Relaxed point defects in AlIn3O6 (Ia-3)

Each is one defect in a periodic cell, named by the atoms that it adds and removes. Nearby atoms may have rearranged, and its site needn't be the most stable one. Unless it was free, the lattice is the bulk crystal's, which may come from another functional.

Zn in place of one In atom (Al8In23O48Zn, charge -1), relaxed in r2SCAN:
80
Lattice="0 0 -9.8446 0 9.8446 0 9.8446 0 0" pbc="T T T"
In 7.346 0.361 -9.811
In 2.471 4.554 -9.841
In 2.495 9.49 -9.81
In 0.007 7.383 -9.488
In 4.899 2.405 -9.441
O 6.567 3.709 -8.666
O 1.651 6.124 -8.669
O 3.737 8.172 -8.653
O 8.198 8.634 -8.67
O 3.281 1.183 -8.62
O 8.656 1.649 -8.639
O 1.187 3.267 -8.642
O 6.114 6.56 -8.647
O 6.111 1.165 -8.165
O 3.715 3.741 -8.19
O 8.643 6.104 -8.203
O 1.194 8.658 -8.2
In 9.482 0 -7.388
Al 2.492 2.427 -7.374
Al 7.357 2.439 -7.384
In 0.369 4.922 -7.386
In 5.286 4.921 -7.387
Al 2.492 7.418 -7.399
Al 7.358 7.404 -7.39
Zn 4.58 9.842 -7.39
O 1.194 1.186 -6.576
O 8.644 3.741 -6.569
O 3.716 6.102 -6.583
O 6.112 8.678 -6.61
O 3.281 8.662 -6.154
O 8.198 1.209 -6.107
O 3.736 1.673 -6.12
O 6.115 3.283 -6.128
O 1.65 3.72 -6.104
O 6.567 6.135 -6.108
O 1.188 6.579 -6.133
O 8.656 8.195 -6.136
In 0.007 2.46 -5.286
In 4.899 7.44 -5.335
In 2.493 0.355 -4.964
In 7.347 9.483 -4.964
In 7.385 4.567 -4.929
In 2.471 5.29 -4.934
In 4.919 2.455 -4.58
In 0.006 7.395 -4.572
O 6.578 1.205 -3.74
O 1.197 1.642 -3.724
O 8.663 3.272 -3.716
O 3.27 3.724 -3.731
O 8.2 6.129 -3.744
O 3.746 6.583 -3.734
O 6.103 8.193 -3.727
O 1.661 8.645 -3.747
O 3.723 1.186 -3.267
O 6.128 3.735 -3.278
O 1.208 6.112 -3.278
O 8.638 8.668 -3.288
In 0.37 0 -2.464
In 5.289 0 -2.464
Al 2.471 2.452 -2.461
Al 7.382 2.453 -2.459
In 4.565 4.922 -2.465
In 9.49 4.923 -2.467
Al 2.472 7.392 -2.468
Al 7.382 7.391 -2.471
O 1.206 3.732 -1.653
O 6.129 6.11 -1.653
O 3.724 8.659 -1.661
O 8.638 1.176 -1.641
O 1.661 1.2 -1.181
O 6.103 1.65 -1.203
O 3.747 3.263 -1.195
O 8.201 3.716 -1.188
O 3.271 6.12 -1.199
O 8.664 6.572 -1.213
O 1.197 8.202 -1.205
O 6.578 8.638 -1.19
In 0.005 2.449 -0.358
In 4.918 7.39 -0.349
In 7.385 5.277 0

Zn in place of one In atom (Al8In23O48Zn, charge +1, atomic moments summing to 1.8 μB), loosely relaxed in r2SCAN:
80
Lattice="0 0 -9.8446 0 9.8446 0 9.8446 0 0" pbc="T T T"
In 7.375 0.34 -9.843
In 2.474 9.474 -9.828
In 4.911 2.434 -9.463
In 0 7.375 -9.504
O 1.654 6.124 -8.675
O 6.104 6.546 -8.656
O 8.196 8.628 -8.674
O 3.308 1.152 -8.574
O 8.618 1.649 -8.631
O 1.185 3.25 -8.635
O 6.559 3.677 -8.649
O 3.766 8.215 -8.618
O 6.072 1.125 -8.153
O 3.705 3.723 -8.191
O 8.639 6.092 -8.215
O 1.199 8.658 -8.213
In 9.477 0 -7.388
Al 2.459 2.456 -7.36
Al 7.379 2.458 -7.353
In 0.363 4.922 -7.387
In 5.267 4.921 -7.386
Al 2.461 7.389 -7.411
Al 7.38 7.383 -7.422
Zn 4.58 9.842 -7.389
O 1.198 1.186 -6.561
O 8.64 3.75 -6.559
O 3.707 6.121 -6.583
O 6.074 8.724 -6.622
O 3.759 1.636 -6.155
O 3.31 8.692 -6.199
O 8.195 1.213 -6.102
O 6.104 3.296 -6.119
O 1.652 3.72 -6.097
O 6.559 6.166 -6.126
O 1.183 6.591 -6.139
O 8.617 8.196 -6.143
In 9.843 2.467 -5.27
In 4.911 7.41 -5.312
In 2.475 0.367 -4.946
In 7.384 4.583 -4.922
In 2.462 5.294 -4.923
In 7.372 9.504 -4.931
In 4.936 2.465 -4.566
In 9.836 7.385 -4.578
O 1.677 8.641 -3.772
O 6.578 1.216 -3.727
O 1.197 1.641 -3.704
O 8.663 3.279 -3.713
O 3.283 3.718 -3.743
O 8.197 6.135 -3.749
O 3.745 6.588 -3.731
O 6.109 8.205 -3.744
O 3.724 1.184 -3.292
O 6.134 3.741 -3.271
O 1.208 6.116 -3.281
O 8.651 8.669 -3.291
In 5.29 -0.001 -2.465
Al 2.476 2.465 -2.461
Al 7.391 2.46 -2.455
In 4.568 4.923 -2.466
In 9.493 4.922 -2.466
Al 2.475 7.381 -2.47
Al 7.391 7.384 -2.476
In 0.372 9.843 -2.462
O 6.134 6.104 -1.66
O 8.652 1.176 -1.639
O 1.209 3.728 -1.65
O 3.725 8.662 -1.639
O 1.681 1.203 -1.156
O 6.108 1.636 -1.186
O 3.746 3.26 -1.198
O 8.199 3.71 -1.183
O 3.283 6.127 -1.187
O 8.664 6.566 -1.219
O 1.198 8.202 -1.223
O 6.58 8.628 -1.204
In 9.836 2.456 -0.351
In 4.937 7.381 -0.365
In 2.46 4.552 -0.005
In 7.386 5.26 -0.009

Zn in place of one In atom (Al8In23O48Zn, charge +3), loosely relaxed in r2SCAN:
80
Lattice="0 0 -9.8446 0 9.8446 0 9.8446 0 0" pbc="T T T"
In 4.901 2.428 -9.465
In 0.043 7.331 -9.533
O 1.679 6.108 -8.656
O 6.135 6.53 -8.669
O 8.228 8.572 -8.696
O 3.294 1.18 -8.644
O 8.64 1.628 -8.636
O 1.188 3.239 -8.628
O 6.563 3.594 -8.622
O 3.761 8.229 -8.581
O 8.682 6.003 -8.269
O 3.716 3.703 -8.188
O 1.21 8.637 -8.204
O 6.304 0.987 -7.933
Al 7.541 7.225 -7.509
Al 2.443 2.457 -7.363
In 0.401 4.893 -7.384
In 5.269 4.915 -7.389
Al 2.439 7.345 -7.379
Zn 4.109 9.833 -7.363
In 9.494 9.832 -7.388
Al 7.485 2.514 -7.292
O 6.039 9.716 -6.999
O 1.222 1.162 -6.553
O 3.697 6.078 -6.561
O 8.656 3.788 -6.526
O 3.739 1.595 -6.166
O 6.536 6.288 -6.168
O 8.5 8.204 -6.17
O 8.288 1.252 -6.065
O 6.119 3.329 -6.095
O 1.675 3.696 -6.097
O 1.145 6.565 -6.132
O 3.275 8.594 -6.088
In 0.039 2.483 -5.235
In 4.837 7.352 -5.248
In 2.457 0.346 -4.891
In 7.369 4.616 -4.902
In 2.431 5.268 -4.893
In 7.419 9.599 -4.896
In 4.932 2.456 -4.57
In 9.807 7.388 -4.59
O 6.071 8.292 -3.876
O 8.174 6.151 -3.752
O 1.641 8.617 -3.758
O 6.58 1.251 -3.679
O 1.195 1.639 -3.679
O 8.663 3.301 -3.711
O 3.281 3.695 -3.744
O 3.72 6.544 -3.688
O 3.725 1.178 -3.29
O 6.131 3.742 -3.252
O 1.186 6.106 -3.281
O 8.632 8.672 -3.3
In 5.273 0.001 -2.464
Al 2.476 2.452 -2.453
Al 7.407 2.471 -2.456
In 9.494 4.913 -2.465
Al 2.458 7.358 -2.462
Al 7.41 7.37 -2.474
In 0.369 9.827 -2.463
In 4.554 4.902 -2.447
O 8.657 1.172 -1.65
O 6.127 6.103 -1.677
O 1.217 3.725 -1.638
O 3.724 8.645 -1.637
O 6.585 8.604 -1.259
O 1.668 1.192 -1.161
O 3.75 3.247 -1.201
O 8.201 3.681 -1.183
O 3.288 6.124 -1.158
O 8.661 6.541 -1.224
O 1.195 8.181 -1.231
O 6.107 1.571 -1.091
In 0.008 2.447 -0.355
In 4.938 7.382 -0.359
In 7.461 0.273 -0.056
In 2.472 4.542 -0.004
In 7.362 5.208 -0.046
In 2.461 9.454 -0.02

Zn in place of one In atom (Al8In23O48Zn, atomic moments summing to 0.9 μB), loosely relaxed in r2SCAN:
80
Lattice="0 0 -9.8446 0 9.8446 0 9.8446 0 0" pbc="T T T"
In 7.368 0.342 -9.84
In 2.495 9.47 -9.823
In 4.898 2.417 -9.455
In 0.008 7.375 -9.5
O 6.559 3.674 -8.653
O 1.65 6.119 -8.673
O 6.113 6.543 -8.652
O 3.75 8.176 -8.653
O 8.196 8.629 -8.673
O 3.322 1.145 -8.584
O 8.619 1.649 -8.63
O 1.191 3.245 -8.632
O 6.08 1.123 -8.152
O 3.71 3.727 -8.188
O 8.642 6.093 -8.21
O 1.195 8.657 -8.207
Zn 4.583 0.001 -7.386
In 9.481 -0.001 -7.387
Al 7.379 2.461 -7.351
In 0.372 4.921 -7.386
In 5.273 4.921 -7.385
Al 2.488 7.407 -7.421
Al 7.379 7.38 -7.42
Al 2.487 2.436 -7.349
O 1.195 1.184 -6.565
O 8.643 3.748 -6.561
O 3.712 6.114 -6.581
O 6.078 8.724 -6.619
O 3.319 8.695 -6.186
O 8.196 1.213 -6.1
O 3.751 1.665 -6.118
O 6.113 3.298 -6.119
O 1.65 3.721 -6.098
O 6.56 6.168 -6.118
O 1.191 6.596 -6.14
O 8.618 8.196 -6.142
In 0.007 2.465 -5.269
In 4.898 7.424 -5.317
In 2.493 0.373 -4.948
In 7.38 4.581 -4.919
In 2.462 5.292 -4.926
In 7.367 9.502 -4.933
In 4.916 2.463 -4.565
In 9.843 7.395 -4.578
O 1.67 8.643 -3.768
O 6.575 1.212 -3.726
O 1.194 1.644 -3.708
O 8.659 3.278 -3.713
O 3.266 3.726 -3.726
O 8.197 6.135 -3.746
O 3.742 6.586 -3.737
O 6.106 8.202 -3.743
O 3.721 1.189 -3.26
O 6.128 3.738 -3.271
O 1.202 6.114 -3.284
O 8.646 8.669 -3.287
Al 2.469 2.455 -2.453
Al 7.384 2.459 -2.457
In 4.561 4.922 -2.464
In 9.491 4.922 -2.465
Al 2.469 7.386 -2.474
Al 7.384 7.384 -2.473
In 0.379 9.843 -2.462
In 5.282 9.844 -2.462
O 6.128 6.104 -1.658
O 3.722 8.653 -1.666
O 8.647 1.175 -1.64
O 1.202 3.728 -1.644
O 1.67 1.198 -1.157
O 6.107 1.64 -1.185
O 3.742 3.259 -1.19
O 8.198 3.709 -1.182
O 3.266 6.116 -1.202
O 8.66 6.565 -1.214
O 1.195 8.197 -1.218
O 6.576 8.63 -1.201
In 9.844 2.446 -0.35
In 4.917 7.378 -0.361
In 2.461 4.551 -0.001
In 7.379 5.262 -0.009

Zn in place of one In atom (Al8In23O48Zn, charge +2, atomic moments summing to 0.9 μB), loosely relaxed in r2SCAN:
80
Lattice="0 0 -9.8446 0 9.8446 0 9.8446 0 0" pbc="T T T"
In 4.897 2.421 -9.457
In 0.043 7.328 -9.532
O 1.678 6.108 -8.656
O 6.139 6.529 -8.667
O 8.226 8.571 -8.696
O 3.295 1.181 -8.642
O 8.65 1.629 -8.637
O 1.194 3.242 -8.631
O 6.565 3.592 -8.627
O 3.751 8.213 -8.597
O 8.682 6.001 -8.268
O 3.722 3.709 -8.186
O 1.206 8.637 -8.203
O 6.303 0.982 -7.925
Al 7.539 7.225 -7.509
Al 2.447 2.46 -7.365
In 0.403 4.889 -7.387
In 5.273 4.913 -7.389
Al 2.444 7.351 -7.381
Zn 4.121 9.833 -7.36
In 9.495 9.837 -7.392
Al 7.484 2.504 -7.299
O 6.04 9.709 -6.974
O 1.222 1.164 -6.558
O 3.698 6.077 -6.561
O 8.655 3.787 -6.528
O 3.729 1.617 -6.154
O 6.535 6.291 -6.164
O 8.505 8.201 -6.173
O 8.291 1.251 -6.064
O 6.123 3.327 -6.098
O 1.672 3.7 -6.096
O 1.148 6.569 -6.133
O 3.279 8.595 -6.086
In 4.832 7.356 -5.252
In 0.042 2.483 -5.237
In 2.46 0.348 -4.894
In 7.365 4.608 -4.899
In 2.43 5.267 -4.893
In 7.414 9.595 -4.906
In 4.933 2.459 -4.567
In 9.811 7.393 -4.588
O 6.069 8.289 -3.874
O 8.176 6.149 -3.755
O 1.641 8.622 -3.756
O 6.58 1.243 -3.68
O 1.197 1.641 -3.686
O 8.663 3.298 -3.711
O 3.278 3.699 -3.738
O 3.72 6.546 -3.69
O 3.727 1.18 -3.285
O 6.13 3.738 -3.252
O 1.184 6.108 -3.285
O 8.629 8.67 -3.301
In 5.274 0.004 -2.459
Al 2.473 2.452 -2.451
Al 7.405 2.471 -2.457
In 9.495 4.912 -2.465
Al 2.454 7.36 -2.461
Al 7.407 7.367 -2.473
In 0.37 9.831 -2.468
In 4.557 4.9 -2.444
O 8.654 1.171 -1.654
O 6.125 6.107 -1.677
O 1.213 3.725 -1.641
O 3.726 8.644 -1.644
O 6.588 8.611 -1.255
O 1.668 1.188 -1.163
O 3.749 3.243 -1.196
O 8.199 3.682 -1.183
O 3.281 6.12 -1.164
O 8.66 6.542 -1.223
O 1.193 8.18 -1.228
O 6.105 1.576 -1.091
In 0.013 2.444 -0.357
In 4.936 7.38 -0.361
In 7.359 5.212 -0.051
In 7.457 0.284 -0.045
In 2.47 4.54 -0.005
In 2.465 9.454 -0.018

One interstitial Zn atom (Al8In24O48Zn, charge +2), loosely relaxed in r2SCAN:
81
Lattice="0 0 -9.8446 0 9.8446 0 9.8446 0 0" pbc="T T T"
In 4.958 2.479 -9.509
In 9.829 7.4 -9.507
O 3.267 1.184 -8.669
O 8.832 1.552 -8.678
O 1.184 3.264 -8.658
O 6.615 3.7 -8.658
O 1.636 6.162 -8.655
O 3.748 8.172 -8.661
Zn 1.224 1.222 -8.615
O 6.096 6.548 -8.635
O 8.143 8.595 -8.649
O 1.172 8.823 -8.289
O 6.165 1.19 -8.213
O 3.748 3.759 -8.189
O 8.636 6.103 -8.206
In 5.315 4.927 -7.376
In 0.339 4.957 -7.366
Al 7.343 7.34 -7.383
Al 2.498 7.372 -7.379
In 4.585 9.833 -7.398
Al 7.368 2.468 -7.347
Al 2.658 2.661 -7.191
In 9.329 9.679 -7.249
O 1.181 1.174 -6.575
O 8.655 3.71 -6.579
O 3.721 6.101 -6.581
O 6.117 8.656 -6.573
O 8.17 1.186 -6.1
O 3.756 1.661 -6.103
O 6.101 3.265 -6.125
O 1.659 3.744 -6.088
O 6.563 6.119 -6.103
O 1.188 6.612 -6.145
O 8.59 8.108 -6.084
O 3.267 8.656 -6.135
In 9.832 2.447 -5.261
In 4.921 7.38 -5.281
In 2.479 0.338 -4.89
In 7.379 4.565 -4.924
In 2.471 5.314 -4.919
In 7.343 9.464 -4.889
In 4.926 2.47 -4.531
In -0.001 7.379 -4.546
O 6.551 1.211 -3.752
O 8.184 6.137 -3.755
O 1.19 1.635 -3.684
O 8.657 3.275 -3.729
O 3.265 3.719 -3.743
O 3.745 6.562 -3.727
O 6.093 8.183 -3.709
O 1.642 8.634 -3.742
O 6.12 3.743 -3.284
O 1.212 6.095 -3.297
O 8.631 8.661 -3.272
O 3.701 1.186 -3.234
Al 2.468 2.492 -2.474
Al 7.342 2.464 -2.504
In 4.566 4.921 -2.467
In 9.465 4.959 -2.504
Al 2.466 7.342 -2.505
Al 7.377 7.375 -2.471
In 5.302 9.842 -2.467
In 0.341 9.827 -2.447
O 8.599 1.196 -1.704
O 1.187 3.75 -1.672
O 6.139 6.091 -1.663
O 3.763 8.591 -1.737
O 8.112 3.76 -1.254
O 6.106 1.638 -1.211
O 3.713 3.268 -1.19
O 3.275 6.117 -1.19
O 8.662 6.575 -1.216
O 1.198 8.143 -1.249
O 6.576 8.629 -1.185
O 1.563 1.173 -1.03
In 9.687 2.592 -0.517
In 4.959 7.341 -0.382
In 2.596 9.331 -0.165
In 7.404 0.338 -0.019
In 2.449 4.585 -0.014
In 7.381 5.299 -0.004
